Relaxed crystal structures

La48Ni15N (Cm), relaxed in r2SCAN:
{"group": "Cm", "cell": {"a": 14.116, "b": 20.5, "c": 13.439, "beta": 89.03}, "sites": [["N", "2a", 0.1896, 0, 0.3641], ["Ni", "2a", 0.6896, 0, 0.4675], ["Ni", "2a", 0.1895, 0, 0.9618], ["Ni", "2a", 0.691, 0, 0.9689], ["Ni", "2a", 0.4383, 0, 0.285], ["Ni", "2a", 0.9369, 0, 0.2766], ["Ni", "2a", 0.4436, 0, 0.7883], ["Ni", "2a", 0.9449, 0, 0.7773], ["Ni", "4b", 0.0573, 0.2506, 0.2171], ["Ni", "4b", 0.0591, 0.2526, 0.7177], ["Ni", "4b", 0.3098, 0.2503, 0.0344], ["Ni", "4b", 0.3112, 0.2522, 0.5319], ["La", "2a", 0.0194, 0, 0.067], ["La", "2a", 0.5225, 0, 0.0732], ["La", "2a", 0.0639, 0, 0.5507], ["La", "2a", 0.5255, 0, 0.5752], ["La", "2a", 0.2676, 0, 0.1868], ["La", "2a", 0.7711, 0, 0.177], ["La", "2a", 0.2816, 0, 0.6959], ["La", "2a", 0.7837, 0, 0.6742], ["La", "4b", 0.2309, 0.2496, 0.3212], ["La", "4b", 0.2358, 0.2511, 0.8224], ["La", "4b", 0.4779, 0.2477, 0.4269], ["La", "4b", 0.4839, 0.249, 0.9267], ["La", "4b", 0.083, 0.0898, 0.3283], ["La", "4b", 0.5757, 0.0902, 0.3403], ["La", "4b", 0.0827, 0.0901, 0.833], ["La", "4b", 0.5835, 0.0905, 0.838], ["La", "4b", 0.3139, 0.0828, 0.4223], ["La", "4b", 0.8321, 0.0887, 0.4118], ["La", "4b", 0.3319, 0.0915, 0.9179], ["La", "4b", 0.8308, 0.0911, 0.9109], ["La", "4b", 0.4147, 0.1587, 0.1652], ["La", "4b", 0.9152, 0.1597, 0.1579], ["La", "4b", 0.4173, 0.1589, 0.6614], ["La", "4b", 0.9206, 0.1558, 0.6584], ["La", "4b", 0.1651, 0.1604, 0.0844], ["La", "4b", 0.6664, 0.1593, 0.091], ["La", "4b", 0.1672, 0.1684, 0.5922], ["La", "4b", 0.6684, 0.1569, 0.5877]]}

La48Ni15C (Cm), no spin, relaxed in r2SCAN:
{"group": "Cm", "cell": {"a": 14.1, "b": 20.493, "c": 13.42, "beta": 88.99}, "sites": [["C", "2a", 0.1851, 0, 0.3768], ["Ni", "2a", 0.6901, 0, 0.4669], ["Ni", "2a", 0.1891, 0, 0.964], ["Ni", "2a", 0.691, 0, 0.9691], ["Ni", "2a", 0.4395, 0, 0.2867], ["Ni", "2a", 0.934, 0, 0.2751], ["Ni", "2a", 0.4439, 0, 0.7899], ["Ni", "2a", 0.9446, 0, 0.7796], ["Ni", "4b", 0.0586, 0.2525, 0.2167], ["Ni", "4b", 0.0591, 0.2531, 0.7161], ["Ni", "4b", 0.3115, 0.2503, 0.0346], ["Ni", "4b", 0.3113, 0.2531, 0.5323], ["La", "2a", 0.0172, 0, 0.066], ["La", "2a", 0.5196, 0, 0.074], ["La", "2a", 0.0653, 0, 0.5455], ["La", "2a", 0.5251, 0, 0.5769], ["La", "2a", 0.2644, 0, 0.191], ["La", "2a", 0.7684, 0, 0.1771], ["La", "2a", 0.2827, 0, 0.6974], ["La", "2a", 0.7839, 0, 0.6745], ["La", "4b", 0.233, 0.2501, 0.3202], ["La", "4b", 0.2381, 0.2511, 0.8224], ["La", "4b", 0.48, 0.2481, 0.4284], ["La", "4b", 0.4855, 0.2492, 0.9266], ["La", "4b", 0.0784, 0.0924, 0.3291], ["La", "4b", 0.5763, 0.0906, 0.3411], ["La", "4b", 0.0841, 0.0897, 0.8326], ["La", "4b", 0.5838, 0.0905, 0.8398], ["La", "4b", 0.316, 0.0845, 0.4226], ["La", "4b", 0.8307, 0.0893, 0.4103], ["La", "4b", 0.3318, 0.0917, 0.9189], ["La", "4b", 0.8314, 0.0917, 0.9106], ["La", "4b", 0.417, 0.1583, 0.1639], ["La", "4b", 0.9177, 0.1599, 0.1588], ["La", "4b", 0.4179, 0.1585, 0.6613], ["La", "4b", 0.922, 0.155, 0.6588], ["La", "4b", 0.167, 0.1611, 0.0839], ["La", "4b", 0.6689, 0.1586, 0.0904], ["La", "4b", 0.1682, 0.1702, 0.5934], ["La", "4b", 0.669, 0.1557, 0.5896]]}

La47Ni15InN (Cm), relaxed in r2SCAN:
{"group": "Cm", "cell": {"a": 14.116, "b": 20.539, "c": 13.329, "beta": 89.18}, "sites": [["N", "2a", 0.1734, 0, 0.4244], ["Ni", "2a", 0.6903, 0, 0.4643], ["Ni", "2a", 0.1925, 0, 0.9601], ["Ni", "2a", 0.6899, 0, 0.9696], ["Ni", "2a", 0.4322, 0, 0.2896], ["Ni", "2a", 0.9397, 0, 0.2806], ["Ni", "2a", 0.4421, 0, 0.7801], ["Ni", "2a", 0.9408, 0, 0.7817], ["Ni", "4b", 0.0588, 0.2499, 0.2181], ["Ni", "4b", 0.0584, 0.2549, 0.7175], ["Ni", "4b", 0.3108, 0.2455, 0.035], ["Ni", "4b", 0.3087, 0.2528, 0.5334], ["La", "2a", 0.0314, 0, 0.0722], ["La", "2a", 0.5133, 0, 0.0845], ["La", "2a", 0.054, 0, 0.5549], ["La", "2a", 0.5209, 0, 0.5691], ["In", "2a", 0.2729, 0, 0.1554], ["La", "2a", 0.7713, 0, 0.1753], ["La", "2a", 0.2808, 0, 0.688], ["La", "2a", 0.779, 0, 0.676], ["La", "4b", 0.2252, 0.2513, 0.3227], ["La", "4b", 0.2341, 0.2515, 0.8228], ["La", "4b", 0.4747, 0.2484, 0.4248], ["La", "4b", 0.4817, 0.2488, 0.9263], ["La", "4b", 0.085, 0.0858, 0.3205], ["La", "4b", 0.5794, 0.0903, 0.3393], ["La", "4b", 0.0836, 0.0893, 0.8303], ["La", "4b", 0.5831, 0.0893, 0.8419], ["La", "4b", 0.3083, 0.0802, 0.4077], ["La", "4b", 0.8345, 0.0889, 0.4124], ["La", "4b", 0.3322, 0.0898, 0.9182], ["La", "4b", 0.8315, 0.0903, 0.9128], ["La", "4b", 0.4155, 0.1569, 0.1681], ["La", "4b", 0.9172, 0.1609, 0.158], ["La", "4b", 0.4166, 0.157, 0.656], ["La", "4b", 0.9189, 0.1581, 0.6618], ["La", "4b", 0.1728, 0.1544, 0.0899], ["La", "4b", 0.6666, 0.1619, 0.0881], ["La", "4b", 0.1652, 0.1714, 0.5913], ["La", "4b", 0.6688, 0.1552, 0.5875]]}

La47ScNi15N (Cm), relaxed in r2SCAN:
{"group": "Cm", "cell": {"a": 14.147, "b": 20.503, "c": 13.344, "beta": 88.94}, "sites": [["N", "2a", 0.2412, 0, 0.5381], ["Ni", "2a", 0.6857, 0, 0.4662], ["Ni", "2a", 0.1895, 0, 0.969], ["Ni", "2a", 0.6896, 0, 0.9672], ["Ni", "2a", 0.4289, 0, 0.2864], ["Ni", "2a", 0.9397, 0, 0.2904], ["Ni", "2a", 0.4432, 0, 0.7831], ["Ni", "2a", 0.9435, 0, 0.7698], ["Ni", "4b", 0.0561, 0.251, 0.217], ["Ni", "4b", 0.0618, 0.2471, 0.7194], ["Ni", "4b", 0.3076, 0.2489, 0.034], ["Ni", "4b", 0.3106, 0.2496, 0.5355], ["La", "2a", 0.0214, 0, 0.0794], ["La", "2a", 0.5185, 0, 0.0711], ["La", "2a", 0.0706, 0, 0.5475], ["La", "2a", 0.5223, 0, 0.5793], ["La", "2a", 0.2704, 0, 0.1782], ["La", "2a", 0.768, 0, 0.1761], ["Sc", "2a", 0.2828, 0, 0.6809], ["La", "2a", 0.781, 0, 0.6769], ["La", "4b", 0.2277, 0.2505, 0.3214], ["La", "4b", 0.2317, 0.253, 0.822], ["La", "4b", 0.475, 0.2499, 0.4265], ["La", "4b", 0.4811, 0.248, 0.9268], ["La", "4b", 0.0712, 0.1, 0.3271], ["La", "4b", 0.5715, 0.0899, 0.3426], ["La", "4b", 0.0835, 0.087, 0.8336], ["La", "4b", 0.5856, 0.0906, 0.8367], ["La", "4b", 0.3098, 0.0842, 0.4295], ["La", "4b", 0.8295, 0.0895, 0.4102], ["La", "4b", 0.3322, 0.0897, 0.9051], ["La", "4b", 0.8324, 0.0898, 0.9152], ["La", "4b", 0.4151, 0.1574, 0.1629], ["La", "4b", 0.9121, 0.1617, 0.157], ["La", "4b", 0.4227, 0.1615, 0.6634], ["La", "4b", 0.9236, 0.1534, 0.6584], ["La", "4b", 0.1667, 0.1589, 0.0843], ["La", "4b", 0.6641, 0.1593, 0.0894], ["La", "4b", 0.171, 0.1605, 0.5954], ["La", "4b", 0.6718, 0.1605, 0.5851]]}

La47ScNi15B (Cm), no spin, relaxed in r2SCAN:
{"group": "Cm", "cell": {"a": 14.137, "b": 20.385, "c": 13.314, "beta": 90.39}, "sites": [["B", "2a", 0.1986, 0, 0.4989], ["Ni", "2a", 0.6903, 0, 0.4654], ["Ni", "2a", 0.19, 0, 0.9693], ["Ni", "2a", 0.6898, 0, 0.9647], ["Ni", "2a", 0.4397, 0, 0.2803], ["Ni", "2a", 0.9415, 0, 0.292], ["Ni", "2a", 0.4361, 0, 0.7772], ["Ni", "2a", 0.9386, 0, 0.7843], ["Ni", "4b", 0.0612, 0.2513, 0.2167], ["Ni", "4b", 0.0607, 0.2478, 0.7194], ["Ni", "4b", 0.3104, 0.2491, 0.0354], ["Ni", "4b", 0.3101, 0.2482, 0.5357], ["La", "2a", 0.0201, 0, 0.0749], ["La", "2a", 0.5201, 0, 0.0679], ["La", "2a", 0.0209, 0, 0.5722], ["La", "2a", 0.5182, 0, 0.5785], ["La", "2a", 0.2749, 0, 0.1722], ["La", "2a", 0.7678, 0, 0.1788], ["Sc", "2a", 0.2741, 0, 0.6646], ["La", "2a", 0.7685, 0, 0.6811], ["La", "4b", 0.2327, 0.2473, 0.3248], ["La", "4b", 0.2295, 0.2496, 0.8218], ["La", "4b", 0.4837, 0.2527, 0.4279], ["La", "4b", 0.4797, 0.2491, 0.9295], ["La", "4b", 0.0862, 0.0872, 0.3366], ["La", "4b", 0.5802, 0.0905, 0.3421], ["La", "4b", 0.0819, 0.0889, 0.8337], ["La", "4b", 0.5818, 0.0924, 0.8366], ["La", "4b", 0.3246, 0.0869, 0.4198], ["La", "4b", 0.8326, 0.0914, 0.4115], ["La", "4b", 0.3298, 0.0893, 0.9006], ["La", "4b", 0.8313, 0.0911, 0.9151], ["La", "4b", 0.4206, 0.1568, 0.1605], ["La", "4b", 0.9207, 0.1601, 0.1654], ["La", "4b", 0.4184, 0.1587, 0.6605], ["La", "4b", 0.9166, 0.16, 0.6633], ["La", "4b", 0.1695, 0.1585, 0.0868], ["La", "4b", 0.6705, 0.1591, 0.0913], ["La", "4b", 0.1698, 0.1532, 0.5901], ["La", "4b", 0.6686, 0.1615, 0.587]]}

La47MgNi15N (Cm), relaxed in r2SCAN:
{"group": "Cm", "cell": {"a": 14.113, "b": 20.537, "c": 13.359, "beta": 89.25}, "sites": [["N", "2a", 0.1738, 0, 0.4143], ["Ni", "2a", 0.69, 0, 0.4647], ["Ni", "2a", 0.1922, 0, 0.9635], ["Ni", "2a", 0.6886, 0, 0.9713], ["Ni", "2a", 0.4332, 0, 0.2938], ["Ni", "2a", 0.9379, 0, 0.2777], ["Ni", "2a", 0.4427, 0, 0.7808], ["Ni", "2a", 0.9423, 0, 0.7835], ["Ni", "4b", 0.0577, 0.2502, 0.2174], ["Ni", "4b", 0.0586, 0.2548, 0.7168], ["Ni", "4b", 0.3095, 0.2467, 0.0348], ["Ni", "4b", 0.3092, 0.2532, 0.5323], ["La", "2a", 0.0244, 0, 0.0685], ["La", "2a", 0.5136, 0, 0.0817], ["La", "2a", 0.0585, 0, 0.5546], ["La", "2a", 0.522, 0, 0.5686], ["Mg", "2a", 0.2753, 0, 0.1562], ["La", "2a", 0.7693, 0, 0.1766], ["La", "2a", 0.2824, 0, 0.6917], ["La", "2a", 0.7816, 0, 0.6757], ["La", "4b", 0.2267, 0.251, 0.3226], ["La", "4b", 0.2344, 0.2515, 0.8238], ["La", "4b", 0.4759, 0.249, 0.4249], ["La", "4b", 0.4824, 0.2493, 0.926], ["La", "4b", 0.082, 0.087, 0.323], ["La", "4b", 0.578, 0.0905, 0.3391], ["La", "4b", 0.0844, 0.089, 0.8306], ["La", "4b", 0.5831, 0.0894, 0.8411], ["La", "4b", 0.3083, 0.0804, 0.4084], ["La", "4b", 0.8335, 0.0887, 0.413], ["La", "4b", 0.3317, 0.0913, 0.917], ["La", "4b", 0.8316, 0.0906, 0.9125], ["La", "4b", 0.4152, 0.157, 0.1665], ["La", "4b", 0.9153, 0.1614, 0.1592], ["La", "4b", 0.4171, 0.1571, 0.6569], ["La", "4b", 0.9191, 0.1583, 0.6623], ["La", "4b", 0.1685, 0.1567, 0.0882], ["La", "4b", 0.6654, 0.1609, 0.0888], ["La", "4b", 0.1663, 0.1714, 0.5934], ["La", "4b", 0.6681, 0.1555, 0.587]]}

La47MgNi15N (Cm), relaxed in PBEsol:
{"group": "Cm", "cell": {"a": 13.965, "b": 19.936, "c": 12.798, "beta": 90.24}, "sites": [["N", "2a", 0.1799, 0, 0.4786], ["Ni", "2a", 0.6924, 0, 0.4596], ["Ni", "2a", 0.1913, 0, 0.9662], ["Ni", "2a", 0.6888, 0, 0.9623], ["Ni", "2a", 0.4394, 0, 0.2877], ["Ni", "2a", 0.945, 0, 0.2905], ["Ni", "2a", 0.4379, 0, 0.7875], ["Ni", "2a", 0.9383, 0, 0.7895], ["Ni", "4b", 0.0603, 0.2491, 0.212], ["Ni", "4b", 0.0608, 0.2524, 0.7103], ["Ni", "4b", 0.3094, 0.247, 0.0391], ["Ni", "4b", 0.3103, 0.2498, 0.537], ["La", "2a", 0.0229, 0, 0.0735], ["La", "2a", 0.5133, 0, 0.0745], ["La", "2a", 0.0242, 0, 0.5684], ["La", "2a", 0.5171, 0, 0.5731], ["Mg", "2a", 0.2746, 0, 0.1644], ["La", "2a", 0.7677, 0, 0.1759], ["La", "2a", 0.2597, 0, 0.6585], ["La", "2a", 0.7691, 0, 0.6777], ["La", "4b", 0.2324, 0.2476, 0.3228], ["La", "4b", 0.2338, 0.2492, 0.8218], ["La", "4b", 0.4826, 0.2502, 0.4247], ["La", "4b", 0.4834, 0.2489, 0.9271], ["La", "4b", 0.0948, 0.0851, 0.3359], ["La", "4b", 0.5835, 0.0917, 0.3348], ["La", "4b", 0.0831, 0.0911, 0.8303], ["La", "4b", 0.5834, 0.0922, 0.835], ["La", "4b", 0.3222, 0.0807, 0.4137], ["La", "4b", 0.8366, 0.0922, 0.4131], ["La", "4b", 0.3322, 0.091, 0.9119], ["La", "4b", 0.8328, 0.0929, 0.916], ["La", "4b", 0.4135, 0.1573, 0.1663], ["La", "4b", 0.9174, 0.1575, 0.1655], ["La", "4b", 0.4151, 0.1551, 0.6582], ["La", "4b", 0.9168, 0.1598, 0.666], ["La", "4b", 0.1665, 0.1533, 0.0868], ["La", "4b", 0.6657, 0.1597, 0.0865], ["La", "4b", 0.164, 0.1612, 0.5819], ["La", "4b", 0.6674, 0.1563, 0.5835]]}

La47MgNi15N (Cm), no spin, relaxed in r2SCAN:
{"group": "Cm", "cell": {"a": 14.078, "b": 20.446, "c": 13.378, "beta": 89.13}, "sites": [["N", "2a", 0.1715, 0, 0.4132], ["Ni", "2a", 0.6903, 0, 0.4695], ["Ni", "2a", 0.1918, 0, 0.9646], ["Ni", "2a", 0.6886, 0, 0.9679], ["Ni", "2a", 0.4335, 0, 0.2962], ["Ni", "2a", 0.9364, 0, 0.2766], ["Ni", "2a", 0.4427, 0, 0.7821], ["Ni", "2a", 0.9422, 0, 0.7826], ["Ni", "4b", 0.0575, 0.251, 0.218], ["Ni", "4b", 0.0579, 0.2551, 0.7162], ["Ni", "4b", 0.3094, 0.2455, 0.0361], ["Ni", "4b", 0.3094, 0.2545, 0.5336], ["La", "2a", 0.0233, 0, 0.0688], ["La", "2a", 0.513, 0, 0.0805], ["La", "2a", 0.059, 0, 0.5554], ["La", "2a", 0.5191, 0, 0.5678], ["Mg", "2a", 0.2747, 0, 0.1574], ["La", "2a", 0.7682, 0, 0.1757], ["La", "2a", 0.2816, 0, 0.6937], ["La", "2a", 0.7798, 0, 0.68], ["La", "4b", 0.2291, 0.2513, 0.3218], ["La", "4b", 0.2369, 0.2519, 0.823], ["La", "4b", 0.4781, 0.2488, 0.4275], ["La", "4b", 0.4845, 0.2487, 0.9272], ["La", "4b", 0.0798, 0.0878, 0.3238], ["La", "4b", 0.5781, 0.0908, 0.3396], ["La", "4b", 0.0831, 0.0896, 0.8321], ["La", "4b", 0.5826, 0.0901, 0.8421], ["La", "4b", 0.3061, 0.0804, 0.4088], ["La", "4b", 0.8329, 0.0889, 0.4131], ["La", "4b", 0.3306, 0.0917, 0.9181], ["La", "4b", 0.8308, 0.0914, 0.9145], ["La", "4b", 0.4151, 0.1564, 0.1663], ["La", "4b", 0.9159, 0.161, 0.1589], ["La", "4b", 0.4167, 0.1566, 0.6571], ["La", "4b", 0.9196, 0.1566, 0.6622], ["La", "4b", 0.1676, 0.1565, 0.0891], ["La", "4b", 0.6662, 0.1606, 0.0891], ["La", "4b", 0.1667, 0.1719, 0.5939], ["La", "4b", 0.6681, 0.1544, 0.5877]]}

La47MgNi15C (Cm), relaxed in r2SCAN:
{"group": "Cm", "cell": {"a": 14.192, "b": 20.533, "c": 13.212, "beta": 90.11}, "sites": [["C", "2a", 0.1823, 0, 0.4668], ["Ni", "2a", 0.6923, 0, 0.4619], ["Ni", "2a", 0.1927, 0, 0.9685], ["Ni", "2a", 0.6891, 0, 0.9654], ["Ni", "2a", 0.4398, 0, 0.2847], ["Ni", "2a", 0.9446, 0, 0.2888], ["Ni", "2a", 0.4396, 0, 0.7854], ["Ni", "2a", 0.9375, 0, 0.7863], ["Ni", "4b", 0.0613, 0.2504, 0.2159], ["Ni", "4b", 0.0595, 0.2512, 0.7145], ["Ni", "4b", 0.3112, 0.2469, 0.0355], ["Ni", "4b", 0.3083, 0.2505, 0.5352], ["La", "2a", 0.029, 0, 0.0747], ["La", "2a", 0.5118, 0, 0.0773], ["La", "2a", 0.0199, 0, 0.5682], ["La", "2a", 0.5171, 0, 0.5743], ["Mg", "2a", 0.2767, 0, 0.1611], ["La", "2a", 0.7703, 0, 0.1746], ["La", "2a", 0.2606, 0, 0.6531], ["La", "2a", 0.7692, 0, 0.6772], ["La", "4b", 0.2271, 0.2484, 0.3249], ["La", "4b", 0.2301, 0.2496, 0.8233], ["La", "4b", 0.4782, 0.2499, 0.4249], ["La", "4b", 0.4793, 0.2488, 0.9265], ["La", "4b", 0.0909, 0.0831, 0.3381], ["La", "4b", 0.5851, 0.0899, 0.3383], ["La", "4b", 0.0811, 0.0895, 0.8335], ["La", "4b", 0.5819, 0.0906, 0.841], ["La", "4b", 0.3246, 0.0811, 0.4058], ["La", "4b", 0.8355, 0.0905, 0.4097], ["La", "4b", 0.3306, 0.0886, 0.9069], ["La", "4b", 0.832, 0.0906, 0.9138], ["La", "4b", 0.4182, 0.1579, 0.1638], ["La", "4b", 0.9214, 0.1601, 0.163], ["La", "4b", 0.4166, 0.1576, 0.6564], ["La", "4b", 0.9168, 0.1611, 0.663], ["La", "4b", 0.1728, 0.155, 0.09], ["La", "4b", 0.669, 0.1615, 0.089], ["La", "4b", 0.1654, 0.1617, 0.5861], ["La", "4b", 0.6683, 0.1584, 0.5877]]}

BaLa47Ni15C (Cm), relaxed in r2SCAN:
{"group": "Cm", "cell": {"a": 14.183, "b": 20.608, "c": 13.421, "beta": 89.21}, "sites": [["C", "2a", 0.1787, 0, 0.4186], ["Ni", "2a", 0.6916, 0, 0.4694], ["Ni", "2a", 0.1885, 0, 0.9472], ["Ni", "2a", 0.6913, 0, 0.9686], ["Ni", "2a", 0.4457, 0, 0.2991], ["Ni", "2a", 0.9397, 0, 0.2775], ["Ni", "2a", 0.443, 0, 0.7858], ["Ni", "2a", 0.9421, 0, 0.7804], ["Ni", "4b", 0.0586, 0.2525, 0.2155], ["Ni", "4b", 0.0592, 0.2532, 0.7162], ["Ni", "4b", 0.3107, 0.251, 0.0351], ["Ni", "4b", 0.31, 0.2528, 0.5326], ["La", "2a", 0.0158, 0, 0.0642], ["La", "2a", 0.5268, 0, 0.0746], ["La", "2a", 0.0521, 0, 0.5587], ["La", "2a", 0.5253, 0, 0.5735], ["Ba", "2a", 0.2633, 0, 0.1809], ["La", "2a", 0.7748, 0, 0.1765], ["La", "2a", 0.2822, 0, 0.6871], ["La", "2a", 0.7805, 0, 0.6764], ["La", "4b", 0.2296, 0.2484, 0.3216], ["La", "4b", 0.2349, 0.251, 0.8236], ["La", "4b", 0.4775, 0.2475, 0.4264], ["La", "4b", 0.4826, 0.2483, 0.9259], ["La", "4b", 0.0779, 0.0905, 0.3365], ["La", "4b", 0.5781, 0.09, 0.3392], ["La", "4b", 0.0838, 0.0897, 0.8309], ["La", "4b", 0.5831, 0.0903, 0.8384], ["La", "4b", 0.3168, 0.0831, 0.4259], ["La", "4b", 0.8307, 0.089, 0.4114], ["La", "4b", 0.3329, 0.0909, 0.9137], ["La", "4b", 0.8311, 0.0912, 0.9104], ["La", "4b", 0.4166, 0.1605, 0.1632], ["La", "4b", 0.9185, 0.1598, 0.16], ["La", "4b", 0.4162, 0.1592, 0.6603], ["La", "4b", 0.9188, 0.1574, 0.6592], ["La", "4b", 0.1645, 0.1632, 0.0831], ["La", "4b", 0.669, 0.1583, 0.0911], ["La", "4b", 0.1651, 0.171, 0.5919], ["La", "4b", 0.6684, 0.1561, 0.5886]]}

La47MgNi15O (Cm), relaxed in r2SCAN:
{"group": "Cm", "cell": {"a": 14.313, "b": 20.714, "c": 13.045, "beta": 90.98}, "sites": [["O", "2a", 0.1957, 0, 0.4404], ["Ni", "2a", 0.694, 0, 0.4589], ["Ni", "2a", 0.1913, 0, 0.9691], ["Ni", "2a", 0.6903, 0, 0.9632], ["Ni", "2a", 0.4418, 0, 0.2827], ["Ni", "2a", 0.9542, 0, 0.3046], ["Ni", "2a", 0.4374, 0, 0.7892], ["Ni", "2a", 0.9317, 0, 0.7849], ["Ni", "4b", 0.0644, 0.2484, 0.2154], ["Ni", "4b", 0.0562, 0.2557, 0.7134], ["Ni", "4b", 0.3117, 0.2479, 0.0386], ["Ni", "4b", 0.3078, 0.2556, 0.5364], ["La", "2a", 0.031, 0, 0.0841], ["La", "2a", 0.5071, 0, 0.0751], ["La", "2a", -0.0097, 0, 0.5862], ["La", "2a", 0.5016, 0, 0.5728], ["Mg", "2a", 0.2803, 0, 0.1574], ["La", "2a", 0.7682, 0, 0.1726], ["La", "2a", 0.244, 0, 0.623], ["La", "2a", 0.7482, 0, 0.6768], ["La", "4b", 0.2276, 0.2464, 0.3285], ["La", "4b", 0.228, 0.2515, 0.8296], ["La", "4b", 0.4786, 0.2498, 0.4236], ["La", "4b", 0.4775, 0.2494, 0.9239], ["La", "4b", 0.0974, 0.0842, 0.3526], ["La", "4b", 0.589, 0.0883, 0.3364], ["La", "4b", 0.0807, 0.088, 0.8339], ["La", "4b", 0.5823, 0.0899, 0.8448], ["La", "4b", 0.3365, 0.0831, 0.3997], ["La", "4b", 0.8391, 0.0897, 0.4065], ["La", "4b", 0.3284, 0.0863, 0.8995], ["La", "4b", 0.8357, 0.0888, 0.9146], ["La", "4b", 0.4222, 0.1591, 0.1614], ["La", "4b", 0.9234, 0.1605, 0.1658], ["La", "4b", 0.4134, 0.1566, 0.6577], ["La", "4b", 0.9113, 0.161, 0.6652], ["La", "4b", 0.1741, 0.154, 0.092], ["La", "4b", 0.6717, 0.1615, 0.0898], ["La", "4b", 0.162, 0.1724, 0.5969], ["La", "4b", 0.665, 0.1547, 0.5871]]}

La47Ni15ZnC (Cm), relaxed in r2SCAN:
{"group": "Cm", "cell": {"a": 14.173, "b": 20.49, "c": 13.17, "beta": 90.53}, "sites": [["C", "2a", 0.1804, 0, 0.4643], ["Ni", "2a", 0.6895, 0, 0.461], ["Ni", "2a", 0.2021, 0, 0.9837], ["Ni", "2a", 0.6905, 0, 0.9621], ["Ni", "2a", 0.4299, 0, 0.278], ["Ni", "2a", 0.9425, 0, 0.288], ["Ni", "2a", 0.4393, 0, 0.7846], ["Ni", "2a", 0.9398, 0, 0.7882], ["Ni", "4b", 0.0619, 0.2493, 0.2157], ["Ni", "4b", 0.0602, 0.2505, 0.7149], ["Ni", "4b", 0.3117, 0.2461, 0.0354], ["Ni", "4b", 0.3075, 0.2508, 0.5352], ["La", "2a", 0.0341, 0, 0.076], ["La", "2a", 0.4974, 0, 0.0802], ["La", "2a", 0.0162, 0, 0.5695], ["La", "2a", 0.5142, 0, 0.5734], ["Zn", "2a", 0.2792, 0, 0.1626], ["La", "2a", 0.7657, 0, 0.1713], ["La", "2a", 0.259, 0, 0.6484], ["La", "2a", 0.7672, 0, 0.6783], ["La", "4b", 0.2248, 0.2493, 0.3248], ["La", "4b", 0.2301, 0.2498, 0.8237], ["La", "4b", 0.4763, 0.2495, 0.4252], ["La", "4b", 0.48, 0.2497, 0.9272], ["La", "4b", 0.0881, 0.0829, 0.3389], ["La", "4b", 0.5831, 0.0898, 0.3368], ["La", "4b", 0.0832, 0.0895, 0.8335], ["La", "4b", 0.5834, 0.0898, 0.8434], ["La", "4b", 0.3215, 0.0812, 0.3984], ["La", "4b", 0.8334, 0.0904, 0.409], ["La", "4b", 0.3311, 0.0884, 0.9046], ["La", "4b", 0.8351, 0.0905, 0.9138], ["La", "4b", 0.419, 0.1586, 0.1647], ["La", "4b", 0.9225, 0.1592, 0.1633], ["La", "4b", 0.4177, 0.1572, 0.6566], ["La", "4b", 0.9177, 0.161, 0.6633], ["La", "4b", 0.1785, 0.1496, 0.0944], ["La", "4b", 0.669, 0.1623, 0.088], ["La", "4b", 0.1663, 0.1609, 0.5861], ["La", "4b", 0.6679, 0.1581, 0.5884]]}

La47Ni15CuC (Cm), relaxed in r2SCAN:
{"group": "Cm", "cell": {"a": 14.188, "b": 20.426, "c": 13.163, "beta": 90.65}, "sites": [["C", "2a", 0.1808, 0, 0.4615], ["Ni", "2a", 0.6889, 0, 0.4623], ["Ni", "2a", 0.1989, 0, 0.9843], ["Ni", "2a", 0.6907, 0, 0.961], ["Ni", "2a", 0.4306, 0, 0.2798], ["Ni", "2a", 0.9422, 0, 0.2885], ["Ni", "2a", 0.4385, 0, 0.7843], ["Ni", "2a", 0.9393, 0, 0.7888], ["Ni", "4b", 0.062, 0.2485, 0.215], ["Ni", "4b", 0.0607, 0.2505, 0.7152], ["Ni", "4b", 0.312, 0.2436, 0.0351], ["Ni", "4b", 0.3076, 0.251, 0.5347], ["La", "2a", 0.0293, 0, 0.0738], ["La", "2a", 0.4995, 0, 0.0797], ["La", "2a", 0.0146, 0, 0.5712], ["La", "2a", 0.5127, 0, 0.5717], ["Cu", "2a", 0.2951, 0, 0.1487], ["La", "2a", 0.7653, 0, 0.171], ["La", "2a", 0.2583, 0, 0.6472], ["La", "2a", 0.7666, 0, 0.6787], ["La", "4b", 0.2243, 0.249, 0.3241], ["La", "4b", 0.2306, 0.2499, 0.8236], ["La", "4b", 0.4761, 0.249, 0.4253], ["La", "4b", 0.4807, 0.2501, 0.9282], ["La", "4b", 0.0861, 0.0837, 0.3422], ["La", "4b", 0.5833, 0.0901, 0.3366], ["La", "4b", 0.0828, 0.0896, 0.8335], ["La", "4b", 0.5832, 0.0902, 0.8432], ["La", "4b", 0.3215, 0.0815, 0.3975], ["La", "4b", 0.8326, 0.0906, 0.4096], ["La", "4b", 0.331, 0.088, 0.9057], ["La", "4b", 0.8345, 0.0911, 0.9133], ["La", "4b", 0.4199, 0.1574, 0.164], ["La", "4b", 0.923, 0.1596, 0.1637], ["La", "4b", 0.4178, 0.157, 0.6572], ["La", "4b", 0.9183, 0.1607, 0.663], ["La", "4b", 0.1806, 0.145, 0.0971], ["La", "4b", 0.6697, 0.1639, 0.0872], ["La", "4b", 0.1666, 0.1611, 0.5866], ["La", "4b", 0.6679, 0.1577, 0.5886]]}
